Relaxed structures from a DFT study of these cases:
- an O vacancy near the interface of amorphous Al2O3 on amorphous InGaZn4O7
- an O vacancy with added H near the interface of amorphous Al2O3 on amorphous InGaZn4O7

They can include metastable forms and reference structures, such as a clean host or a free molecule. Learned potentials proposed many of the starting structures, and made any amorphous part.

A periodic cell (Al52Ga11In11O155Zn44), relaxed in r2SCAN:
273
Lattice="11 0 0 0 11 0 0 0 25.5228" pbc="T T T"
Zn 3.535 4.324 0.066
O 5.478 3.792 0.152
O 8.617 7.74 0.18
Zn 0.6 1.337 0.251
Al 10.707 4.536 0.329
Zn 2.223 6.979 0.446
Zn 5.121 8.615 0.416
Ga 6.661 0.472 0.518
Zn 10.529 7.851 0.58
O 7.061 9.709 0.554
In 7.604 5.795 0.713
O 3.233 8.837 0.794
Zn 8.607 2.309 1.409
O 2.994 5.564 1.42
O 6.023 7.19 1.429
O 3.926 1.889 1.641
O 10.412 1.553 1.79
O 7.734 3.969 2.049
O 6.865 1.366 2.096
O 10.872 4.435 2.106
O 0.905 7.579 2.105
In 7.759 8.436 2.151
In 5.68 3.194 2.288
Zn 4.463 6.502 2.384
O 8.673 6.559 2.52
Zn 1.357 5.638 2.602
Zn 2.395 8.908 2.658
Zn 10.683 10.893 2.747
Ga 3.045 0.98 3.009
O 9.565 9.329 2.968
O 1.664 10.696 2.953
Zn 0.302 2.763 3.19
O 4.87 4.878 3.33
In 8.918 4.81 3.65
Zn 10.552 7.702 3.588
O 3.814 7.909 3.613
O 6.98 9.621 3.651
O 4.406 10.983 3.735
Zn 6.335 0.632 3.834
O 2.15 2.443 3.767
O 5.45 2.491 4.387
Zn 5.251 9.02 4.419
O 1.929 5.502 4.465
Ga 8.674 10.059 4.623
O 10.172 3.375 4.711
In 3.39 3.868 4.688
O 10.295 0.214 4.752
Zn 5.732 5.83 4.821
O 0.987 8.471 4.853
O 9.925 6.382 5.005
Zn 1.095 10.441 5.046
Zn 2.631 7.302 5.089
O 7.685 0.494 5.349
O 7.544 5.064 5.266
O 6.381 7.47 5.541
Zn 4.319 0.691 5.592
In 0.334 4.882 5.776
Zn 9.436 1.642 5.897
Ga 8.163 6.929 5.89
O 8.951 8.738 5.885
O 2.456 0.358 6.076
O 4.646 4.731 6.07
In 6.448 3.326 6.154
O 4.99 9.859 6.169
O 1.847 3.616 6.645
In 10.836 8.13 6.624
O 3.294 7.78 6.828
Zn 1.452 1.696 6.939
Zn 6.601 10.89 6.868
O 5.398 1.558 7.011
O 8.209 2.555 7.141
Zn 5.37 8.223 7.195
Zn 2.928 9.717 7.249
O 0.579 6.291 7.426
O 10.695 1.513 7.626
O 0.91 9.566 7.613
O 8.668 6.914 7.731
Zn 4.643 5.204 7.933
O 6.218 4.124 8.207
Zn 2.334 6.925 8.232
O 6.682 9.691 8.373
Zn 4.196 1.357 8.499
Zn 9.694 2.978 8.506
Ga 1.929 3.903 8.493
O 5.534 6.84 8.521
Zn 6.998 2.43 8.727
Zn 0.047 10.884 8.709
Zn 7.248 5.738 8.778
Zn 10.193 5.846 8.836
O 3.811 10.471 8.845
O 2.516 2.204 8.963
In 8.324 8.622 9.032
O 3.076 5.194 9.107
O 8.752 4.613 9.345
O 0.33 4.075 9.369
O 9.439 10.268 9.648
O 5.655 1.555 9.866
O 2.358 7.796 9.918
Zn 5.647 10.38 9.971
O 8.555 2.203 10.106
O 10.411 7.251 10.202
O 7.478 7.235 10.365
Zn 5.496 7.418 10.361
In 2.807 9.765 10.546
O 1.008 10.982 10.486
Ga 8.528 0.487 10.717
In 2.082 1.795 10.979
Ga 1.011 7.33 11.016
Ga 8.334 3.871 11.053
Zn 3.515 5.262 11.063
O 4.716 9.007 11.127
Ga 5.402 2.618 11.313
Zn 0.235 4.421 11.291
O 7.087 10.557 11.283
O 6.542 4.09 11.402
Zn 8.927 7.05 11.598
O 3.488 0.475 11.7
O 3.726 3.369 11.672
Zn 10.758 10.189 11.818
O 9.502 5.12 11.871
O 1.59 5.74 11.917
O 4.844 6.36 11.915
O 0.645 2.715 12.174
O 1.598 8.68 12.224
O 9.454 0.534 12.345
O 9.356 8.737 12.496
Zn 6.357 5.584 12.791
Zn 4.34 8.249 12.858
Zn 7.811 9.876 12.871
O 5.67 1.685 13.001
O 8.43 2.945 12.99
Ga 10.093 2.122 13.146
Al 4.181 0.571 13.298
O 0.883 9.436 13.291
Al 1.847 5.931 13.687
O 7.845 6.519 13.746
Zn 4.199 3.405 13.754
Zn 9.304 5.248 13.822
O 3.048 7.147 13.909
Ga 7.002 2.507 14.026
Zn 10.379 8.266 14.026
O 4.449 10.027 14.005
Zn 1.598 2.542 14.119
O 3.297 1.718 14.256
O 10.544 3.91 14.307
O 6.084 4.168 14.303
O 2.589 4.426 14.345
O 0.119 1.286 14.426
O 0.319 6.571 14.402
O 5.529 7.762 14.703
O 7.165 9.724 14.68
Al 7.368 7.614 15.179
Al 3.968 7.164 15.336
Al 5.265 9.479 15.464
O 7.401 1.547 15.595
O 9.161 7.965 15.743
Al 7.733 10.82 15.942
Al 10.565 0.951 16.013
Al 10.701 3.786 16.013
O 9.509 10.556 15.978
Al 5.979 4.661 16.058
O 4.583 3.248 16.178
Al 2.93 4.305 16.205
O 4.421 5.676 16.19
Al 0.429 6.613 16.185
O 1.412 3.219 16.334
O 2.064 6.006 16.409
O 7.032 6.27 16.405
O 3.644 8.515 16.455
O 9.716 2.452 16.574
O 5.287 10.983 16.609
O 10.172 5.388 16.678
O 6.501 8.777 16.821
O 7.499 3.965 16.853
O 0.584 8.292 16.867
Al 9.963 9.079 16.864
Al 4.821 1.711 17.03
O 0.71 0.595 17.205
Al 7.915 2.267 17.343
Al 8.471 5.35 17.473
Al 1.621 1.975 17.635
Al 2.251 8.678 17.605
O 7.667 0.015 17.755
Al 3.513 6.097 17.819
O 3.289 1.461 17.922
Al 6.465 7.37 17.975
O 6.163 2.241 18.137
O 3.122 4.417 18.103
Al 6.088 10.168 18.101
O 5.116 6.354 18.572
O 2.561 7.282 18.649
O 9.573 9.375 18.579
O 7.846 6.527 18.704
O 2.3 9.997 18.742
O 8.976 1.836 18.855
O 1.022 2.867 19.02
O 9.202 4.445 18.988
Al 9.015 0.08 19.204
O 5.941 8.72 19.153
Al 3.379 0.289 19.27
Al 10.223 3.027 19.297
O 5.129 0.09 19.391
Al 5.787 2.963 19.688
Al 2.555 4.067 19.77
O 1.16 5.324 20.025
Al 10.012 8.355 19.972
O 6.544 4.529 20.063
O 0.738 8.399 20.142
O 4 2.926 20.182
Al 8.307 5.49 20.164
Al 5.308 5.766 20.234
O 10.687 0.255 20.262
Al 1.984 7.018 20.341
Al 1.163 10.114 20.381
O 9.589 6.768 20.477
O 7.807 10.83 20.496
O 3.64 5.455 20.661
Al 5.037 8.522 20.654
O 2.456 0.315 20.778
Al 6.165 0.261 20.952
O 3.311 8.272 21.016
O 6.05 2.005 21.149
O 10.476 3.068 21.059
O 5.895 7.063 21.262
Al 0.501 4.501 21.434
O 9.358 9.045 21.451
Al 10.785 1.409 21.707
O 5.348 9.873 21.689
Al 4.455 2.517 21.892
O 2.11 3.801 21.913
O 8.341 5.513 22.005
O 1.839 6.601 22.136
Al 9.069 7.281 22.157
Al 8.478 10.429 22.167
O 0.9 10.059 22.376
O 9.265 1.083 22.506
Al 3.29 5.283 22.52
Al 2.378 0.251 22.583
O 4.039 1.033 22.719
O 4.748 4.024 22.799
Al 2.994 8.002 22.796
O 6.883 0.249 22.934
O 1.145 1.601 22.875
O 10.735 4.882 22.974
O 7.677 7.846 23.06
O 4.231 6.759 23.181
Al 6.014 7.151 23.157
O 10.476 7.516 23.243
O 7.553 3.327 23.389
Al 8.91 4.582 23.367
Al 5.098 10.463 23.41
Al 7.925 1.607 23.536
Al 10.706 9.274 23.515
O 3.267 9.781 23.478
Al 1.671 3.225 23.716
Al 0.818 6.344 23.685
O 9.036 9.888 23.822
Al 6.046 4.152 24.041
O 2.267 5.02 24.043
O 5.772 8.805 24.109
O 6.573 5.801 24.24
O 1.948 7.827 24.248
O 3.086 2.696 24.633
Al 7.77 8.85 24.563
O 0.432 3.133 25.046
Al 2.156 9.548 25.049
O 5.075 0.365 25.061
O 9.084 4.683 25.134
O 0.341 9.497 25.186
O 8.036 1.42 25.253
O 2.201 0.322 25.409
O 0.351 6.121 25.43
Al 3.655 1.338 25.518
